Relaxed structures from a DFT study of interstitial H in amorphous In-Zn oxide (In:Zn = 1:1)

They can include metastable forms and reference structures, such as a clean host or a free molecule. Learned potentials proposed many of the starting structures, and made any amorphous part.

A periodic cell (HIn36O90Zn36, charge -1), relaxed in r2SCAN:
163
Lattice="12.7732 0 0 0 12.7732 0 0 0 12.7732" pbc="T T T"
O 2.059 0.359 0.337
O 8.943 5.272 0.316
O 5.144 8.797 0.262
O 7.163 0.925 0.389
Zn 9.902 6.955 0.379
Zn 3.559 11.902 0.4
O 4.251 3.085 0.492
Zn 1.834 9.473 0.469
O 0.854 7.85 0.629
Zn 6.717 11.815 0.568
In 0.231 12.046 0.594
In 9.419 10.05 0.921
Zn 0.028 2.476 1.113
O 11.834 4.113 1.086
O 6.176 5.725 1.137
O 3.135 5.828 1.08
O 8.353 8.131 1.1
Zn 5.736 1.937 1.182
Zn 9.005 1.068 1.27
Zn 11.967 8.796 1.484
O 3.141 10.379 1.544
O 9.029 11.992 1.732
O 4.492 0.464 1.774
O 12.217 0.757 1.781
O 0.45 10.382 1.776
O 9.172 2.92 1.892
O 1.715 3.246 1.865
Zn 7.737 4.436 1.938
Zn 4.757 4.6 1.874
O 11.002 7.105 1.961
Zn 1.944 6.996 2.059
In 2.661 1.39 2.157
Zn 7.03 7.11 2.292
In 4.906 9.55 2.265
H 10.66 9.81 2.325
O 6.431 11.076 2.44
Zn 11.944 5.437 2.457
O 6.199 3.201 2.629
O 5.463 7.839 3.199
O 0.867 5.884 3.274
Zn 5.064 12.278 3.344
O 8.116 5.903 3.431
In 1.942 10.506 3.38
O 2.25 8.318 3.53
In 8.371 11.127 3.499
O 1.777 12.767 3.567
O 4.061 4.873 3.72
In 12.393 0.087 3.831
In 10.099 3.103 3.755
In 2.038 4.22 3.797
In 9.874 7.186 3.787
O 4.015 10.71 3.915
O 3.059 2.307 4.085
O 10.855 4.99 4.098
O 9.046 9.235 4.115
In 5.067 2.855 4.328
O 10.516 11.979 4.256
O 11.71 1.964 4.443
O 11.726 8.132 4.407
In 4.167 6.927 4.549
O 0.23 10.886 4.708
In 10.99 9.998 4.827
O 5.019 0.659 4.879
In 0.803 7.409 4.923
O 8.77 2.094 4.959
Zn 7.741 5.829 5.423
O 8.069 11.866 5.372
Zn 9.613 0.422 5.534
In 2.703 0.791 5.556
O 1.204 3.789 5.624
O 2.504 6.402 5.687
O 5.858 6.344 5.755
Zn 4.248 10.48 5.767
O 9.483 6.67 5.853
Zn 6.359 12.562 5.955
Zn 10.907 5.334 6.11
Zn 7.592 2.88 6.209
O 4.207 8.561 6.167
In 12.467 2.591 6.321
O 5.528 3.196 6.258
O 0.7 0.793 6.502
O 5.983 10.681 6.522
Zn 0.9 10.935 6.537
O 2.773 11.596 6.464
O 12.566 6.277 6.643
O 0.998 8.904 6.71
Zn 8.101 10.298 6.676
Zn 5.929 8.009 6.834
O 10.137 9.807 6.781
O 7.677 4.63 7.004
O 10.888 3.651 7.102
In 1.581 5.17 7.148
O 7.054 1.18 7.177
Zn 9.521 7.946 7.28
O 10.261 0.198 7.371
In 5.4 5.003 7.36
O 3.398 1.499 7.471
O 7.623 8.407 7.6
In 2.85 8.516 7.688
Zn 10.812 11.165 7.999
O 3.392 4.653 8.139
In 12.632 7.813 8.11
In 5.351 1.803 8.201
O 12.771 11.258 8.235
Zn 3.115 12.256 8.305
Zn 0.253 0.5 8.422
In 8.522 0.501 8.445
O 0.823 3.503 8.419
Zn 5.86 10.733 8.429
O 7.832 11.276 8.408
O 1.804 6.912 8.596
O 5.18 6.88 8.559
Zn 2.655 2.83 8.674
Zn 10.516 2.959 8.85
O 10.706 7.501 8.798
O 4.96 12.416 8.788
Zn 7.797 4.172 8.927
O 5.838 3.74 9.04
O 3.022 10.046 9.082
O 8.706 2.477 9.317
In 7.066 7.589 9.54
O 1.794 0.026 9.637
O 11.799 1.569 9.561
In 3.438 6.102 9.738
O 8.291 5.769 9.875
O 10.394 10.856 9.9
O 6.008 9.577 9.965
Zn 10.194 5.999 10.122
O 0.161 8.767 10.097
In 1.073 10.783 10.068
O 6.072 1.469 10.336
In 8.233 10.633 10.337
In 0.103 3.588 10.372
O 3.269 2.413 10.47
O 10.871 4.163 10.549
O 8.704 12.766 10.531
O 8.664 8.595 10.618
In 10.796 8.889 10.647
Zn 5.205 12.639 10.66
In 10.806 0.161 10.82
In 4.16 9.6 11.048
In 5.114 3.255 11.11
O 1.306 5.249 11.091
O 3.176 7.677 11.192
Zn 2.011 1.126 11.254
In 7.933 1.801 11.32
O 4.12 5.061 11.377
O 6.401 7.015 11.448
O 12.537 12.027 11.413
In 0.658 7.165 11.454
O 11.195 6.935 11.566
O 2.324 10.524 11.734
Zn 7.453 5.448 11.833
O 7.039 3.574 11.927
O 0.893 2.628 12.028
O 5.053 11.479 12.058
O 9.955 1.657 12.259
Zn 7.092 8.614 12.403
O 7.798 10.501 12.397
In 2.447 4.126 12.642
In 4.639 6.753 12.64
O 11.092 9.605 12.594
In 10.219 3.709 12.696

A periodic cell (HIn36O90Zn36, charge -1), relaxed in HSE06:
163
Lattice="12.7732 0 0 0 12.7732 0 0 0 12.7732" pbc="T T T"
O 2.076 0.375 0.329
O 8.95 5.258 0.327
O 5.157 8.794 0.295
O 7.153 0.933 0.386
O 4.275 3.119 0.444
Zn 9.864 6.971 0.409
Zn 3.562 11.901 0.431
Zn 1.822 9.479 0.46
O 0.844 7.856 0.624
Zn 6.722 11.813 0.574
In 0.266 12.077 0.582
In 9.41 10.056 0.916
Zn 0.075 2.505 1.087
O 11.849 4.118 1.051
O 6.18 5.734 1.138
O 3.159 5.864 1.067
O 8.334 8.155 1.111
Zn 5.716 1.944 1.178
Zn 8.981 1.071 1.271
Zn 11.954 8.807 1.489
O 3.132 10.369 1.55
O 8.991 11.982 1.742
O 4.465 0.489 1.792
O 12.264 0.778 1.766
O 0.441 10.41 1.75
O 9.183 2.917 1.917
O 1.753 3.253 1.873
Zn 4.77 4.606 1.867
Zn 7.743 4.443 1.955
O 10.99 7.102 1.977
Zn 1.931 6.994 2.058
In 2.631 1.379 2.187
Zn 7.009 7.118 2.304
In 4.888 9.539 2.275
H 10.645 9.847 2.324
O 6.408 11.063 2.445
Zn 11.922 5.421 2.46
O 6.187 3.194 2.635
O 5.43 7.838 3.223
O 0.859 5.866 3.257
Zn 5.035 12.263 3.341
O 8.12 5.925 3.436
In 1.915 10.502 3.369
O 2.169 8.345 3.513
In 8.348 11.107 3.497
O 1.758 12.757 3.57
O 4.06 4.854 3.711
In 12.376 0.073 3.799
In 10.1 3.075 3.775
In 2.044 4.234 3.816
In 9.872 7.195 3.795
O 3.986 10.692 3.914
O 3.037 2.297 4.106
O 10.849 4.954 4.099
O 9.048 9.235 4.095
O 10.511 11.974 4.245
In 5.044 2.832 4.316
O 11.721 1.943 4.43
O 11.712 8.135 4.424
In 4.191 6.886 4.573
O 0.21 10.893 4.7
In 10.975 10 4.822
O 5.009 0.647 4.869
In 0.791 7.406 4.907
O 8.782 2.081 4.975
Zn 7.757 5.828 5.433
O 8.047 11.848 5.358
Zn 9.597 0.391 5.538
In 2.706 0.78 5.57
O 1.204 3.8 5.633
O 2.485 6.362 5.605
O 5.865 6.332 5.765
Zn 4.242 10.456 5.759
O 9.502 6.665 5.852
Zn 6.348 12.562 5.963
Zn 10.933 5.329 6.104
Zn 7.572 2.851 6.209
O 5.54 3.191 6.22
O 4.184 8.536 6.205
In 12.48 2.585 6.285
O 0.715 0.815 6.53
O 5.958 10.689 6.54
Zn 0.881 10.942 6.531
O 2.762 11.588 6.466
O 12.591 6.278 6.648
O 0.97 8.903 6.714
Zn 8.078 10.303 6.696
O 10.125 9.82 6.766
Zn 5.913 7.978 6.873
O 7.685 4.608 6.995
O 10.94 3.642 7.105
In 1.606 5.183 7.14
O 7.032 1.168 7.201
In 5.432 4.968 7.348
Zn 9.525 7.958 7.27
O 10.232 0.192 7.381
O 3.414 1.502 7.454
O 7.624 8.413 7.599
In 2.808 8.591 7.694
Zn 10.803 11.165 8.001
O 3.42 4.687 8.116
In 12.651 7.789 8.123
In 5.339 1.775 8.24
O 12.766 11.249 8.245
Zn 3.098 12.254 8.316
Zn 0.259 0.494 8.438
Zn 5.856 10.761 8.449
O 7.822 11.295 8.425
In 8.512 0.511 8.457
O 0.866 3.553 8.466
O 5.268 6.833 8.56
O 1.851 6.933 8.566
Zn 2.683 2.855 8.652
Zn 10.549 2.938 8.849
O 10.723 7.495 8.786
O 4.933 12.421 8.82
Zn 7.8 4.158 8.922
O 5.843 3.712 9.02
O 2.996 10.079 9.089
O 8.732 2.476 9.313
In 7.083 7.594 9.547
O 11.812 1.559 9.583
O 1.775 0.009 9.659
In 3.506 6.156 9.698
O 8.29 5.765 9.861
O 10.386 10.846 9.898
O 6.007 9.582 9.97
Zn 10.186 5.98 10.095
O 0.146 8.732 10.117
In 1.057 10.775 10.081
O 6.124 1.465 10.335
In 8.239 10.645 10.335
O 3.406 2.29 10.372
In 0.124 3.627 10.39
O 8.733 0.001 10.533
O 10.896 4.16 10.553
O 8.659 8.613 10.592
In 10.771 8.886 10.625
Zn 5.173 12.692 10.686
In 10.811 0.166 10.819
In 5.132 3.268 11.091
O 3.328 7.699 11.141
In 4.179 9.629 11.055
Zn 2.072 1.149 11.236
O 1.258 5.288 11.161
In 7.948 1.802 11.321
O 4.088 5.053 11.335
O 12.489 11.975 11.436
O 6.432 7.018 11.455
In 0.494 7.13 11.51
O 11.124 6.924 11.564
O 2.321 10.512 11.724
Zn 7.478 5.447 11.824
O 7.052 3.578 11.887
O 0.984 2.665 12
O 5.04 11.497 12.064
O 9.95 1.67 12.265
Zn 7.081 8.634 12.409
O 7.807 10.516 12.384
In 4.662 6.757 12.609
O 11.04 9.528 12.59
In 10.219 3.708 12.706
In 2.469 4.181 12.664

A periodic cell (HIn36O90Zn36, charge -1), relaxed in r2SCAN:
163
Lattice="12.7732 0 0 0 12.7732 0 0 0 12.7732" pbc="T T T"
O 10.987 9.561 0.087
O 5.172 8.799 0.235
O 1.994 0.281 0.332
In 10.267 3.605 0.255
O 8.952 5.211 0.317
O 7.133 0.869 0.408
O 4.224 3.001 0.442
Zn 9.901 6.89 0.37
Zn 1.899 9.367 0.446
Zn 3.492 11.811 0.361
Zn 6.547 11.793 0.435
O 0.943 7.738 0.607
In 0.18 11.892 0.605
O 8.308 7.989 1.047
Zn 0.076 2.38 1.081
O 3.174 5.79 1.114
In 9.246 9.902 1.114
Zn 8.981 0.961 1.245
Zn 5.652 1.829 1.179
O 6.126 5.648 1.166
Zn 7.481 4.133 1.447
Zn 12.087 8.613 1.448
O 3.148 10.295 1.554
O 4.453 0.35 1.74
O 9.279 11.938 1.716
O 12.262 0.653 1.763
O 1.729 3.22 1.83
O 11.62 3.679 1.839
O 0.428 10.238 1.819
O 8.987 2.826 1.876
Zn 4.684 4.588 1.949
O 11.073 7.021 1.93
In 2.652 1.325 2.116
Zn 2.014 6.97 2.115
Zn 7.018 6.986 2.311
In 4.979 9.539 2.254
O 6.497 11.107 2.412
O 6.049 3.138 2.593
Zn 12.004 5.402 2.597
O 5.412 7.778 3.156
O 0.929 5.879 3.35
O 9.46 9.484 3.328
Zn 5.098 12.256 3.337
In 1.981 10.449 3.391
In 8.453 11.384 3.496
In 10.217 3.113 3.626
O 8.144 6.145 3.59
O 2.277 8.262 3.611
O 1.827 12.706 3.552
In 12.453 0.095 3.827
In 2.02 4.138 3.775
O 4.007 4.883 3.814
In 9.966 7.129 3.798
O 4.068 10.677 3.909
O 3.053 2.26 4.043
O 10.819 5.047 4.165
O 10.568 12.054 4.323
O 11.845 1.994 4.359
In 5.045 2.844 4.369
O 11.766 8.161 4.357
In 4.145 6.957 4.605
O 0.276 10.875 4.705
O 8.836 2.088 4.843
In 11.06 10.048 4.764
O 5.039 0.654 4.858
In 0.801 7.384 5.014
O 8.087 11.903 5.393
In 2.718 0.753 5.529
Zn 7.781 5.915 5.484
Zn 9.668 0.503 5.607
O 1.278 3.825 5.651
O 5.851 6.35 5.797
Zn 4.291 10.517 5.782
O 9.55 6.759 5.918
O 2.549 6.559 5.959
Zn 6.382 12.63 5.98
Zn 7.711 2.91 6.127
Zn 10.88 5.304 6.175
O 4.264 8.618 6.165
In 12.544 2.576 6.253
O 5.6 3.2 6.264
O 0.719 0.752 6.481
O 2.776 11.58 6.453
O 10.038 9.887 6.635
O 5.992 10.781 6.591
Zn 0.904 10.919 6.561
O 12.564 6.252 6.681
O 10.797 3.468 6.795
O 0.948 8.89 6.755
Zn 8.039 10.391 6.765
Zn 5.931 8.011 6.872
O 7.742 4.634 6.983
O 7.148 1.236 7.174
In 1.574 5.125 7.257
Zn 9.523 8.05 7.297
O 10.263 0.187 7.43
O 3.462 1.504 7.404
In 5.415 4.996 7.375
In 2.835 8.386 7.618
O 7.614 8.457 7.619
Zn 10.765 11.117 8.009
In 5.417 1.826 8.187
O 3.424 4.604 8.212
In 12.612 7.778 8.175
O 12.724 11.245 8.225
Zn 3.108 12.313 8.259
Zn 0.185 0.504 8.41
O 0.926 3.365 8.436
In 8.544 0.557 8.526
Zn 5.844 10.826 8.518
O 7.827 11.332 8.486
Zn 10.561 3.023 8.649
O 5.176 6.885 8.565
Zn 2.715 2.724 8.723
O 1.755 6.871 8.713
O 10.672 7.76 8.828
O 4.928 12.482 8.807
Zn 7.877 4.175 8.883
O 3 9.944 9.049
O 5.908 3.767 9.062
O 8.817 2.538 9.394
O 11.31 4.672 9.374
In 7.068 7.617 9.546
O 1.757 -0.001 9.6
O 11.776 1.599 9.581
O 8.331 5.802 9.836
In 3.48 6.095 9.761
O 10.382 10.835 9.936
Zn 10.255 6.099 9.982
O 6.021 9.565 9.97
In 1.093 10.744 10.022
O 0.147 8.777 10.179
O 6.207 1.492 10.325
In 0.02 3.637 10.35
O 3.526 2.013 10.42
In 8.22 10.665 10.412
O 8.744 0 10.58
Zn 4.817 0.224 10.671
O 8.634 8.61 10.701
In 10.79 8.942 10.787
In 10.835 0.178 10.854
In 4.159 9.605 10.994
In 5.183 3.237 11.13
O 1.333 5.206 11.147
O 3.226 7.648 11.221
Zn 1.938 1.065 11.251
In 7.99 1.804 11.382
O 4.113 4.987 11.379
O 6.403 6.925 11.426
In 0.689 7.122 11.399
O 12.528 11.939 11.412
O 11.19 6.955 11.562
Zn 7.6 5.429 11.689
O 2.313 10.478 11.732
H 11.42 4.071 11.776
O 4.958 11.584 11.918
O 0.934 2.619 11.991
O 7.069 3.571 12.1
O 9.971 1.592 12.327
Zn 7.1 8.564 12.352
O 7.748 10.485 12.462
In 4.673 6.722 12.649
In 2.462 4.116 12.66

A periodic cell (HIn36O90Zn36, charge -1), relaxed in HSE06:
163
Lattice="12.7732 0 0 0 12.7732 0 0 0 12.7732" pbc="T T T"
O 10.947 9.509 0.078
O 2.01 0.296 0.327
In 10.261 3.596 0.269
O 8.961 5.199 0.32
O 5.182 8.794 0.273
O 7.112 0.872 0.391
O 4.255 3.042 0.391
Zn 9.868 6.901 0.413
Zn 1.893 9.371 0.435
Zn 3.494 11.812 0.382
Zn 6.555 11.783 0.441
O 0.932 7.747 0.601
In 0.219 11.923 0.591
Zn 0.101 2.418 1.074
O 3.189 5.81 1.087
O 8.291 8.015 1.057
In 9.238 9.912 1.105
Zn 8.948 0.963 1.234
Zn 5.622 1.827 1.164
O 6.133 5.655 1.168
Zn 7.47 4.119 1.425
Zn 12.077 8.627 1.447
O 3.138 10.292 1.557
O 9.227 11.934 1.719
O 4.418 0.374 1.759
O 12.307 0.669 1.752
O 1.768 3.214 1.839
O 11.615 3.668 1.848
O 0.414 10.268 1.794
O 8.988 2.824 1.885
Zn 4.69 4.591 1.933
O 11.07 7.026 1.95
Zn 2.004 6.958 2.106
In 2.611 1.304 2.155
Zn 7.001 6.996 2.324
In 4.954 9.525 2.267
O 6.469 11.09 2.417
O 6.034 3.121 2.588
Zn 11.99 5.394 2.607
O 5.38 7.778 3.182
O 0.927 5.858 3.333
O 9.465 9.495 3.319
Zn 5.063 12.239 3.333
In 1.955 10.441 3.38
In 8.43 11.354 3.491
In 10.217 3.099 3.626
O 8.143 6.204 3.615
O 2.209 8.285 3.582
O 1.803 12.693 3.567
In 12.433 0.079 3.797
In 2.032 4.142 3.787
O 4.01 4.86 3.796
In 9.976 7.121 3.82
O 4.037 10.66 3.91
O 3.033 2.244 4.073
O 10.803 5.029 4.168
O 10.564 12.041 4.301
O 11.826 1.959 4.361
In 5.028 2.819 4.351
O 11.752 8.159 4.384
In 4.161 6.92 4.622
O 0.256 10.875 4.702
In 11.047 10.047 4.761
O 5.032 0.639 4.852
O 8.851 2.094 4.85
In 0.798 7.384 4.997
O 8.077 11.887 5.373
Zn 7.793 5.93 5.504
Zn 9.664 0.486 5.587
In 2.723 0.748 5.559
O 1.266 3.826 5.646
O 5.848 6.341 5.805
Zn 4.286 10.495 5.775
O 2.527 6.518 5.863
O 9.571 6.749 5.935
Zn 6.379 12.622 5.976
Zn 7.691 2.892 6.118
In 12.549 2.566 6.221
O 5.609 3.19 6.224
Zn 10.905 5.299 6.179
O 4.236 8.597 6.209
O 0.742 0.779 6.516
O 2.773 11.577 6.462
O 10.042 9.894 6.629
O 5.981 10.776 6.588
Zn 0.894 10.929 6.555
O 12.591 6.252 6.691
O 10.848 3.47 6.821
O 0.932 8.89 6.758
Zn 8.032 10.387 6.768
Zn 5.914 7.983 6.906
O 7.735 4.619 6.976
O 7.137 1.221 7.181
In 1.605 5.135 7.231
Zn 9.53 8.06 7.298
O 10.246 0.184 7.42
O 3.482 1.507 7.413
In 5.443 4.966 7.36
In 2.801 8.476 7.639
O 7.616 8.457 7.616
Zn 10.771 11.127 8.007
In 5.422 1.802 8.2
O 3.452 4.642 8.181
In 12.635 7.758 8.181
O 12.732 11.245 8.238
Zn 3.108 12.286 8.285
Zn 0.213 0.504 8.433
In 8.548 0.558 8.517
O 0.966 3.42 8.471
Zn 5.859 10.835 8.517
O 7.831 11.34 8.488
O 5.259 6.844 8.571
Zn 2.747 2.759 8.707
Zn 10.589 3.005 8.668
O 1.813 6.899 8.664
O 10.699 7.748 8.82
O 4.928 12.479 8.818
Zn 7.878 4.165 8.875
O 5.907 3.736 9.04
O 2.981 9.998 9.059
O 8.822 2.527 9.378
O 11.301 4.645 9.438
O 11.793 1.588 9.598
In 7.081 7.622 9.553
O 1.76 12.762 9.632
In 3.53 6.143 9.724
O 8.324 5.797 9.824
O 10.381 10.829 9.931
Zn 10.24 6.094 9.965
O 6.017 9.57 9.97
In 1.073 10.743 10.044
O 0.142 8.745 10.197
O 6.214 1.496 10.327
O 3.553 2.021 10.402
In 0.052 3.657 10.359
In 8.235 10.673 10.401
O 8.761 0.006 10.563
Zn 4.837 0.226 10.677
O 8.638 8.626 10.672
In 10.774 8.942 10.77
In 10.834 0.191 10.857
In 4.173 9.63 10.999
In 5.191 3.255 11.11
Zn 1.977 1.098 11.249
O 1.299 5.241 11.194
O 3.357 7.675 11.175
O 4.103 4.998 11.333
In 7.987 1.8 11.368
O 6.436 6.937 11.437
O 12.485 11.907 11.43
In 0.529 7.081 11.457
O 11.133 6.955 11.569
Zn 7.62 5.43 11.684
O 2.309 10.474 11.726
H 11.462 4.044 11.836
O 4.95 11.588 11.93
O 0.975 2.651 11.987
O 7.079 3.571 12.071
O 9.951 1.598 12.322
Zn 7.091 8.584 12.357
O 7.761 10.496 12.44
In 2.489 4.141 12.649
In 4.694 6.727 12.623

A periodic cell (HIn36O90Zn36, charge -1), relaxed in r2SCAN:
163
Lattice="12.7732 0 0 0 12.7732 0 0 0 12.7732" pbc="T T T"
O 9.095 5.405 0.085
O 10.795 9.069 0.069
O 5.157 8.797 0.157
O 1.9 0.236 0.283
Zn 9.972 7.108 0.331
Zn 3.416 11.815 0.341
O 4.33 3.19 0.411
Zn 1.778 9.471 0.417
Zn 6.472 11.81 0.399
O 7.024 0.916 0.488
O 10.486 11.911 0.514
O 0.957 7.756 0.56
In 12.719 11.996 0.692
H 10.107 12.745 0.835
Zn 0.074 2.487 1.04
Zn 5.382 1.762 1.103
O 3.199 5.834 1.052
O 8.26 8.082 1.114
In 9.27 10.022 1.071
O 6.161 5.662 1.195
Zn 7.551 4.324 1.303
O 11.583 3.825 1.481
Zn 12.112 8.571 1.488
O 3.084 10.298 1.537
O 4.218 0.379 1.768
O 1.77 3.27 1.798
O 0.34 10.254 1.765
O 8.947 3.095 1.853
Zn 4.697 4.6 1.887
O 11.094 6.978 1.95
O 12.699 0.821 2.025
Zn 2.026 6.995 2.057
In 2.337 1.216 2.178
In 4.932 9.546 2.19
Zn 7.854 1.523 2.281
Zn 7.04 7.074 2.323
O 6.345 11.13 2.264
Zn 12.073 5.367 2.479
O 6.225 2.79 2.624
O 5.349 7.759 3.072
O 9.429 10.06 3.139
O 0.946 5.87 3.292
In 8.491 11.989 3.318
Zn 5.023 12.237 3.279
In 1.929 10.442 3.376
In 10.224 3.155 3.538
O 2.181 8.293 3.547
O 8.168 6.172 3.579
O 4.085 4.798 3.731
O 1.877 12.618 3.737
In 2.049 4.143 3.771
In 10.06 6.963 3.821
O 4.035 10.63 3.887
O 2.988 2.228 4.04
In 12.563 0.235 4.143
O 10.939 5.005 4.178
In 5.007 2.749 4.294
O 11.67 8.239 4.337
O 10.631 12.262 4.329
O 11.86 2.196 4.409
In 4.172 6.931 4.554
In 10.952 10.178 4.662
O 0.213 10.851 4.708
O 5.003 0.586 4.862
O 8.879 2.172 4.853
In 0.761 7.412 4.938
O 8.147 11.892 5.374
Zn 7.785 5.905 5.463
In 2.774 0.731 5.573
Zn 9.632 0.543 5.673
O 1.313 3.823 5.657
O 5.864 6.348 5.744
Zn 4.312 10.511 5.739
O 2.539 6.505 5.77
O 9.566 6.699 5.923
Zn 6.426 12.59 5.911
Zn 7.631 2.889 6.084
O 4.27 8.591 6.135
O 5.574 3.164 6.192
Zn 10.892 5.3 6.234
In 12.532 2.689 6.348
O 0.639 0.782 6.378
Zn 0.905 10.874 6.522
O 2.775 11.543 6.475
O 12.596 6.269 6.647
O 10.066 9.88 6.604
O 5.994 10.766 6.589
O 0.999 8.869 6.691
Zn 8.059 10.399 6.704
Zn 5.954 8.011 6.829
O 7.707 4.617 6.945
O 7.144 1.209 7.149
O 10.95 3.652 7.236
In 1.656 5.182 7.176
In 5.451 4.967 7.31
Zn 9.559 8.045 7.265
O 3.445 1.503 7.433
O 10.261 0.22 7.482
In 2.872 8.482 7.614
O 7.647 8.453 7.565
Zn 10.756 11.123 7.998
In 12.656 7.815 8.122
In 5.418 1.797 8.164
O 3.458 4.6 8.152
O 12.727 11.215 8.181
Zn 3.15 12.194 8.291
Zn 0.165 0.442 8.351
O 0.927 3.447 8.415
O 5.247 6.864 8.515
Zn 5.882 10.84 8.516
O 7.866 11.296 8.477
In 8.503 0.534 8.562
O 1.833 6.897 8.624
Zn 2.732 2.746 8.732
Zn 7.895 4.13 8.833
O 10.716 7.575 8.769
O 4.962 12.501 8.824
Zn 10.55 2.844 8.941
O 5.914 3.733 9.011
O 3.056 10.02 9.021
O 8.729 2.483 9.405
O 1.766 0.011 9.545
In 7.105 7.631 9.498
O 11.864 1.505 9.622
O 8.393 5.796 9.704
In 3.554 6.1 9.68
O 10.418 10.754 9.927
O 6.048 9.566 9.965
In 1.084 10.774 10.024
Zn 10.309 5.976 10.057
O 0.201 8.793 10.077
In 0.132 3.551 10.331
O 6.229 1.496 10.402
In 8.269 10.637 10.411
O 3.506 2.063 10.464
O 10.936 4.157 10.546
O 8.767 12.733 10.611
Zn 4.778 0.281 10.682
O 8.658 8.576 10.688
In 10.834 8.828 10.694
In 10.847 0.077 10.974
In 4.185 9.614 10.995
In 5.269 3.279 11.096
O 1.372 5.169 11.077
O 3.204 7.63 11.135
Zn 1.902 1.001 11.242
O 4.17 5.016 11.311
In 0.847 7.153 11.328
O 6.442 6.935 11.388
O 11.416 6.871 11.413
O 12.609 11.894 11.416
In 8.02 1.718 11.528
Zn 7.665 5.461 11.54
O 2.35 10.44 11.672
O 4.912 11.619 11.906
O 0.941 2.615 12.002
O 7.186 3.627 12.057
O 10.078 1.738 12.184
Zn 7.125 8.574 12.365
O 7.772 10.547 12.467
In 2.496 4.128 12.621
In 4.697 6.728 12.59
In 10.237 3.716 12.681

A periodic cell (HIn36O90Zn36, charge -1), relaxed in HSE06:
163
Lattice="12.7732 0 0 0 12.7732 0 0 0 12.7732" pbc="T T T"
O 9.102 5.395 0.075
O 10.769 9.07 0.056
O 5.128 8.779 0.178
O 1.889 0.251 0.285
O 4.347 3.191 0.375
Zn 9.941 7.119 0.361
Zn 1.762 9.494 0.432
Zn 3.401 11.826 0.354
Zn 6.465 11.803 0.416
O 7.022 0.916 0.486
O 0.952 7.77 0.541
O 10.482 11.924 0.533
In 12.707 12.025 0.688
H 10.093 12.745 0.862
Zn 0.112 2.509 1.028
O 3.215 5.836 1.038
Zn 5.376 1.762 1.113
O 8.241 8.103 1.117
In 9.265 10.028 1.068
O 11.713 3.954 1.23
O 6.192 5.655 1.196
Zn 7.619 4.336 1.283
Zn 12.104 8.583 1.451
O 3.071 10.312 1.547
O 0.32 10.284 1.741
O 4.199 0.393 1.779
O 1.815 3.257 1.804
O 8.995 3.102 1.914
Zn 4.735 4.582 1.869
O 12.694 0.845 2.015
Zn 2 6.977 2.039
O 11.073 7.013 1.974
In 2.331 1.216 2.194
In 4.895 9.532 2.203
Zn 7.861 1.526 2.261
Zn 7.031 7.08 2.336
O 6.296 11.102 2.257
Zn 12.04 5.363 2.437
O 6.214 2.766 2.639
O 5.323 7.758 3.092
O 9.45 10.094 3.122
O 0.926 5.843 3.257
In 8.523 12.008 3.341
Zn 4.992 12.213 3.277
In 1.896 10.449 3.367
O 2.076 8.325 3.494
In 10.155 3.139 3.65
O 8.168 6.224 3.614
O 4.109 4.763 3.709
O 1.846 12.623 3.736
In 2.071 4.162 3.773
In 10.067 6.954 3.845
O 3.995 10.608 3.898
In 12.541 0.24 4.124
O 2.978 2.219 4.063
O 10.927 4.988 4.151
In 4.995 2.716 4.297
O 11.838 2.189 4.404
O 11.644 8.229 4.394
O 10.628 12.26 4.36
In 4.214 6.869 4.567
In 10.943 10.173 4.67
O 0.19 10.862 4.702
O 4.99 0.559 4.865
O 8.861 2.146 4.931
In 0.76 7.407 4.904
O 8.13 11.868 5.381
Zn 7.796 5.913 5.495
In 2.769 0.713 5.574
O 1.313 3.824 5.641
O 2.519 6.42 5.623
Zn 9.613 0.503 5.719
Zn 4.302 10.47 5.739
O 5.867 6.334 5.77
O 9.586 6.674 5.944
Zn 6.408 12.562 5.926
Zn 7.591 2.861 6.131
O 5.563 3.153 6.182
Zn 10.933 5.303 6.237
O 4.229 8.548 6.18
In 12.554 2.687 6.32
O 0.638 0.791 6.381
Zn 0.89 10.878 6.513
O 2.768 11.534 6.481
O 12.632 6.269 6.641
O 10.059 9.886 6.605
O 5.972 10.738 6.611
O 1 8.865 6.684
Zn 8.043 10.389 6.731
Zn 5.926 7.985 6.877
O 7.693 4.602 6.959
In 1.69 5.192 7.136
O 7.11 1.177 7.18
O 10.984 3.637 7.206
In 5.47 4.939 7.32
Zn 9.56 8.048 7.261
O 3.444 1.494 7.425
O 10.228 0.208 7.528
O 7.643 8.44 7.574
In 2.844 8.572 7.654
Zn 10.758 11.12 8.011
O 3.474 4.622 8.129
In 12.679 7.801 8.111
In 5.398 1.774 8.182
O 12.732 11.217 8.187
Zn 3.142 12.197 8.299
Zn 0.181 0.442 8.359
O 0.952 3.483 8.416
O 5.301 6.817 8.54
Zn 5.879 10.834 8.543
O 7.852 11.291 8.515
In 8.475 0.53 8.589
O 1.884 6.915 8.569
Zn 2.746 2.765 8.709
O 10.746 7.578 8.75
O 4.956 12.498 8.831
Zn 10.571 2.829 8.914
Zn 7.892 4.124 8.85
O 5.908 3.695 9.006
O 3.041 10.063 9.05
O 8.748 2.479 9.389
In 7.111 7.638 9.515
O 1.763 0.006 9.563
O 11.882 1.513 9.623
O 8.392 5.795 9.713
In 3.574 6.112 9.662
O 10.43 10.738 9.935
Zn 10.313 5.994 10.029
O 6.01 9.54 9.977
In 1.066 10.787 10.044
O 0.217 8.781 10.065
In 0.17 3.59 10.32
O 6.253 1.487 10.414
O 3.544 2.054 10.429
In 8.311 10.642 10.426
O 10.975 4.176 10.487
O 8.794 12.737 10.62
Zn 4.807 0.27 10.687
O 8.665 8.585 10.67
In 10.84 8.821 10.686
In 10.857 0.122 10.968
In 4.172 9.612 11.021
In 5.277 3.272 11.089
O 1.386 5.2 11.079
O 3.225 7.629 11.113
Zn 1.932 1.026 11.238
O 4.181 5.016 11.286
In 0.833 7.157 11.333
O 11.415 6.884 11.398
O 6.449 6.95 11.404
O 12.58 11.9 11.424
In 8.023 1.715 11.54
Zn 7.659 5.468 11.543
O 2.336 10.433 11.672
O 4.898 11.618 11.924
O 0.997 2.648 11.966
O 7.195 3.624 12.044
O 10.069 1.776 12.163
Zn 7.098 8.597 12.376
O 7.778 10.554 12.463
In 10.286 3.756 12.583
In 2.515 4.144 12.619
In 4.701 6.718 12.574
